Relaxed structures: Fm-3m ScS(100) on P213 PdGa(100)

9 cells of ScS(100) on 5 of PdGa(100), with [01-1] along [012]; the film is strained by −1.0% and −1.0% in the plane and +0.5% along its normal. The learned potential PET-MAD placed the film on the substrate, for up to three pairs of terminations. DFT then relaxed up to 6 Å on each side of the interface, with the rest of the substrate held and the rest of the film rigid, and the same atoms of each slab alone.

The interface (50 Ga, 50 Pd, 45 S and 45 Sc atoms), relaxed in r2SCAN+rVV10:
190
Lattice="4.8894 9.7789 0 -9.7789 4.8894 0 0 0 38.4" pbc="T T F"
Ga -3.215 1.848 7.356
Pd -4.107 4.258 7.409
Pd 0.782 4.258 7.409
Ga -8.104 6.737 7.356
Ga -3.215 6.737 7.356
Ga 1.675 6.737 7.356
Pd -4.107 9.148 7.409
Pd 0.782 9.148 7.409
Ga -3.215 11.626 7.356
Pd -4.107 14.037 7.409
Ga -6.54 4.172 8.046
Ga -1.65 4.172 8.046
Ga -6.54 9.061 8.046
Ga -1.65 9.061 8.046
Ga 3.239 9.061 8.046
Pd -0.738 1.752 8.257
Pd -5.628 6.641 8.257
Pd -0.738 6.641 8.257
Pd -5.628 11.531 8.257
Pd -0.738 11.531 8.257
Ga -4.139 3.23 9.74
Ga 0.75 3.23 9.74
Pd -8.048 5.651 9.749
Pd -3.159 5.651 9.749
Pd 1.731 5.651 9.749
Ga -4.139 8.119 9.74
Ga 0.75 8.119 9.74
Pd -3.159 10.54 9.749
Pd 1.731 10.54 9.749
Ga -4.139 13.009 9.74
Ga -0.777 0.781 10.62
Ga -5.666 5.671 10.62
Ga -0.777 5.671 10.62
Ga -5.666 10.56 10.62
Ga -0.777 10.56 10.62
Pd -1.738 3.185 10.689
Pd -6.628 8.074 10.689
Pd -1.738 8.074 10.689
Pd 3.151 8.074 10.689
Pd -1.738 12.964 10.689
Pd -4.193 4.193 12.095
Pd 0.696 4.193 12.095
Pd -4.193 9.083 12.095
Pd 0.696 9.083 12.095
Pd -4.193 13.972 12.095
Ga -3.213 1.677 12.167
Ga -8.102 6.566 12.167
Ga -3.212 6.566 12.167
Ga 1.677 6.566 12.167
Ga -3.213 11.456 12.167
Ga -1.703 4.128 13.042
Ga -6.589 4.155 13.028
Ga -6.586 9.029 13.031
Ga 3.198 9.026 13.038
Ga -1.702 9.05 13.014
Pd -0.71 1.74 13.119
Pd -5.602 6.644 13.098
Pd -0.715 6.638 13.08
Pd -5.595 11.523 13.104
Pd -0.715 11.548 13.082
Pd 1.749 10.486 14.526
Ga -4.137 3.21 14.613
Ga 0.771 3.201 14.582
Pd -8.052 5.592 14.558
Pd -3.139 5.612 14.559
Pd 1.762 5.603 14.552
Ga -4.144 8.1 14.602
Ga 0.758 8.08 14.594
Pd -3.15 10.506 14.559
Ga -4.148 12.986 14.611
Ga -0.727 5.62 15.389
Ga -5.635 5.653 15.437
Pd -1.765 8.069 15.444
Ga -0.734 10.551 15.403
Ga -0.769 0.758 15.507
Pd -1.738 3.149 15.526
Pd -6.63 8.038 15.508
Pd 3.14 8.006 15.5
Ga -5.62 10.516 15.457
Pd -1.76 12.949 15.497
Ga -3.248 1.776 17.049
Pd 0.7 4.197 16.95
Pd -4.188 4.251 16.981
Ga -8.191 6.577 17.014
Pd -4.164 9.089 17.036
Pd 0.698 9.145 16.961
Pd -4.221 13.943 17.039
Ga -3.278 6.631 17.148
Ga 1.67 6.614 17.221
Ga -3.228 11.524 17.163
Ga -6.65 4.274 17.81
Ga -1.711 4.382 17.778
Pd -0.752 6.823 17.767
Ga -6.636 9.121 17.809
Ga 3.123 9.06 17.771
Ga -1.665 9.266 17.757
Pd -5.689 6.646 17.94
Pd -5.627 11.492 17.943
Pd -0.756 11.665 17.901
Pd -0.785 1.863 18.034
Sc 1.319 10.158 19.663
Sc -8.333 7.016 19.793
Sc -3.611 8.512 19.769
Sc -5.223 13.487 20.096
Sc -5.162 5.234 20.264
Sc -0.331 6.897 20.263
Sc -1.883 11.79 20.419
S -1.076 1.254 20.502
Sc -1.9 3.658 20.537
Sc -6.815 10.239 20.468
S -4.337 10.991 20.512
S -4.308 2.783 20.565
S -7.657 4.517 20.582
S 0.553 4.465 20.598
S -2.778 6.144 20.626
S -5.956 7.739 20.57
S 2.09 7.802 20.602
S -1.132 9.333 20.634
Sc -1.104 1.241 23.134
Sc -4.362 2.842 23.146
S -1.914 3.675 23.138
S -5.181 5.286 23.081
S -8.431 6.921 23.101
S -0.292 6.92 23.102
Sc 2.167 7.732 23.147
Sc -5.992 7.751 23.149
S -3.552 8.561 23.121
S -6.799 10.193 23.116
S 1.346 10.185 23.127
Sc -4.365 11.013 23.13
S -1.918 11.82 23.097
S -5.178 13.45 23.064
Sc -7.618 4.467 23.16
Sc 0.545 4.475 23.162
Sc -2.743 6.101 23.171
Sc -1.11 9.388 23.185
S -1.102 1.224 25.744
S -4.362 2.853 25.744
Sc -1.917 3.668 25.744
S -7.621 4.483 25.744
S 0.528 4.483 25.744
Sc -5.177 5.298 25.744
S -2.732 6.113 25.744
Sc -8.436 6.928 25.744
Sc -0.287 6.928 25.744
S -5.992 7.743 25.744
S 2.158 7.743 25.744
Sc -3.547 8.558 25.744
S -1.102 9.373 25.744
Sc -6.806 10.187 25.744
Sc 1.343 10.188 25.744
S -4.362 11.002 25.744
Sc -1.917 11.817 25.744
Sc -5.177 13.447 25.744
S -1.919 3.663 28.291
S -5.179 5.293 28.291
S -8.438 6.923 28.291
S -0.289 6.923 28.291
S -3.549 8.553 28.291
S -6.809 10.182 28.291
S 1.34 10.182 28.291
S -1.919 11.812 28.291
S -5.179 13.442 28.291
Sc -1.103 1.219 28.38
Sc -4.363 2.849 28.38
Sc -7.622 4.478 28.38
Sc 0.527 4.478 28.38
Sc -2.733 6.108 28.38
Sc -5.993 7.738 28.38
Sc 2.157 7.738 28.38
Sc -1.103 9.368 28.38
Sc -4.363 10.998 28.38
Sc -1.921 3.663 30.756
Sc -5.181 5.293 30.756
Sc -8.44 6.923 30.756
Sc -0.291 6.923 30.756
Sc -3.551 8.553 30.756
Sc -6.81 10.183 30.756
Sc 1.339 10.183 30.756
Sc -1.921 11.812 30.756
Sc -5.181 13.442 30.756
S -1.106 1.219 31.077
S -4.365 2.848 31.077
S -7.625 4.478 31.077
S 0.524 4.478 31.077
S -2.736 6.108 31.077
S -5.995 7.738 31.077
S 2.154 7.738 31.077
S -1.106 9.368 31.077
S -4.365 10.998 31.077

The strained slab of Fm-3m ScS(100) alone (45 S and 45 Sc atoms), relaxed in r2SCAN+rVV10:
90
Lattice="4.8894 9.7789 0 -9.7789 4.8894 0 0 0 24" pbc="T T F"
S -1.095 1.211 6.627
S -4.354 2.841 6.627
S -7.614 4.471 6.627
S 0.535 4.471 6.627
S -2.725 6.101 6.627
S -5.984 7.731 6.627
S 2.165 7.731 6.627
S -1.095 9.36 6.627
S -4.354 10.99 6.627
Sc -1.91 3.656 6.992
Sc -5.17 5.286 6.991
Sc -8.429 6.916 6.991
Sc -0.28 6.916 6.991
Sc -3.54 8.546 6.991
Sc -6.799 10.176 6.991
Sc 1.35 10.175 6.991
Sc -1.91 11.806 6.991
Sc -5.169 13.435 6.991
Sc -1.094 1.212 9.328
Sc -4.354 2.842 9.328
Sc -7.613 4.471 9.328
Sc 0.535 4.472 9.328
Sc -2.723 6.101 9.328
Sc -5.984 7.731 9.328
Sc 2.165 7.731 9.328
Sc -1.094 9.361 9.328
Sc -4.353 10.991 9.328
S -1.909 3.657 9.461
S -5.168 5.287 9.461
S -8.428 6.916 9.461
S -0.279 6.917 9.461
S -3.539 8.546 9.461
S -6.798 10.176 9.461
S 1.351 10.176 9.461
S -1.909 11.806 9.461
S -5.169 13.436 9.461
S -1.093 1.215 12.005
S -4.353 2.845 12.005
Sc -1.908 3.66 12.005
S -7.613 4.475 12.005
S 0.536 4.475 12.005
Sc -5.168 5.29 12.005
S -2.723 6.104 12.005
Sc -8.428 6.919 12.005
Sc -0.278 6.919 12.005
S -5.983 7.734 12.005
S 2.166 7.734 12.005
Sc -3.538 8.549 12.005
S -1.093 9.364 12.005
Sc -6.798 10.179 12.005
Sc 1.351 10.179 12.005
S -4.353 10.994 12.005
Sc -1.908 11.809 12.005
Sc -5.168 13.439 12.005
Sc -1.094 1.21 14.64
Sc -4.354 2.84 14.64
S -1.91 3.655 14.551
Sc -7.614 4.47 14.64
Sc 0.535 4.47 14.64
S -5.17 5.285 14.551
Sc -2.724 6.1 14.64
S -8.43 6.914 14.551
S -0.281 6.914 14.551
Sc -5.984 7.729 14.64
Sc 2.165 7.729 14.64
S -3.54 8.544 14.551
Sc -1.094 9.359 14.64
S -6.8 10.174 14.551
S 1.349 10.174 14.551
Sc -4.354 10.989 14.64
S -1.91 11.804 14.551
S -5.17 13.434 14.551
Sc -1.912 3.655 17.016
Sc -5.172 5.285 17.016
Sc -8.431 6.915 17.016
Sc -0.282 6.915 17.016
Sc -3.542 8.544 17.016
Sc -6.802 10.174 17.016
Sc 1.348 10.174 17.016
Sc -1.912 11.804 17.016
Sc -5.172 13.434 17.016
S -1.097 1.21 17.338
S -4.357 2.84 17.338
S -7.616 4.47 17.338
S 0.533 4.47 17.338
S -2.727 6.099 17.338
S -5.987 7.729 17.338
S 2.163 7.729 17.338
S -1.097 9.359 17.338
S -4.357 10.989 17.338
